Relaxed crystal structures

Cu2InAlSe2S2 (C2), relaxed in r2SCAN:
{"group": "C2", "cell": {"a": 7.823, "b": 11.092, "c": 5.544, "beta": 134.78}, "sites": [["Cu", "2a", 0, 0, 0], ["Cu", "2b", 0, 0.2789, 0.5], ["In", "2a", 0, 0.5132, 0], ["Al", "2b", 0, 0.7706, 0.5], ["Se", "4c", 0.2315, 0.1482, 0.9994], ["S", "4c", 0.2331, 0.8838, 0.478]]}

Ag2GaAlSe2S2 (C2), relaxed in r2SCAN:
{"group": "C2", "cell": {"a": 8.301, "b": 10.659, "c": 5.973, "beta": 136}, "sites": [["Ag", "2a", 0, 0, 0], ["Ag", "2b", 0, 0.2884, 0.5], ["Ga", "2a", 0, 0.5187, 0], ["Al", "2b", 0, 0.7743, 0.5], ["Se", "4c", 0.2765, 0.1461, 1.0287], ["S", "4c", 0.2495, 0.894, 0.5484]]}

Cu2GaAlTe2S2 (C2), relaxed in r2SCAN:
{"group": "C2", "cell": {"a": 8.035, "b": 11.229, "c": 5.701, "beta": 135.17}, "sites": [["Cu", "2a", 0, 0, 0], ["Cu", "2b", 0, 0.3002, 0.5], ["Ga", "2a", 0, 0.5181, 0], ["Al", "2b", 0, 0.7931, 0.5], ["Te", "4c", 0.2337, 0.1527, 0.9878], ["S", "4c", 0.2497, 0.9012, 0.5106]]}

Ag2InAlSe2S2 (C2), relaxed in r2SCAN:
{"group": "C2", "cell": {"a": 8.38, "b": 11.102, "c": 6.03, "beta": 135.72}, "sites": [["Ag", "2a", 0, 0, 0], ["Ag", "2b", 0, 0.286, 0.5], ["In", "2a", 0, 0.5214, 0], ["Al", "2b", 0, 0.7754, 0.5], ["Se", "4c", 0.2629, 0.1533, 1.0312], ["S", "4c", 0.2354, 0.889, 0.5217]]}
